Relaxed crystal structures

K3Cr4O12 (R3), relaxed in r2SCAN+U:
{"group": "R3", "cell": {"a": 9.516, "c": 11.498}, "sites": [["Cr", "3a", 0, 0, 0], ["Cr", "9b", 0.2779, 0.207, 0.2187], ["O", "9b", 0.1978, 0.0945, 0.0973], ["O", "9b", 0.4756, 0.2593, 0.2249], ["O", "9b", 0.1895, 0.1037, 0.331], ["O", "9b", 0.2599, 0.3671, 0.2218], ["K", "9b", 0.1054, 0.3201, 0.4483]]}

Rb3Cr4O12 (R3), relaxed in r2SCAN+U:
{"group": "R3", "cell": {"a": 9.614, "c": 11.841}, "sites": [["Cr", "3a", 0, 0, 0], ["Cr", "9b", 0.2802, 0.2131, 0.2129], ["O", "9b", 0.1979, 0.1004, 0.0952], ["O", "9b", 0.4735, 0.2569, 0.2268], ["O", "9b", 0.1846, 0.1158, 0.3213], ["O", "9b", 0.27, 0.3756, 0.2107], ["Rb", "9b", 0.1042, 0.3324, 0.4255]]}

Li2CrO4 (I-42d), relaxed in r2SCAN+U:
{"group": "I-42d", "cell": {"a": 7.008, "c": 6.569}, "sites": [["Cr", "4b", 0, 0, 0.5], ["Li", "8d", 0.146, 0.25, 0.125], ["O", "16e", 0.3089, 0.4791, 0.143]]}

YCrO4 (I41/amd), relaxed in PBEsol:
{"group": "I4_1/amd", "origin": 2, "cell": {"a": 7.088, "c": 6.199}, "sites": [["Y", "4a", 0, 0.75, 0.125], ["Cr", "4b", 0, 0.25, 0.375], ["O", "16h", 0, 0.4334, 0.2005]]}
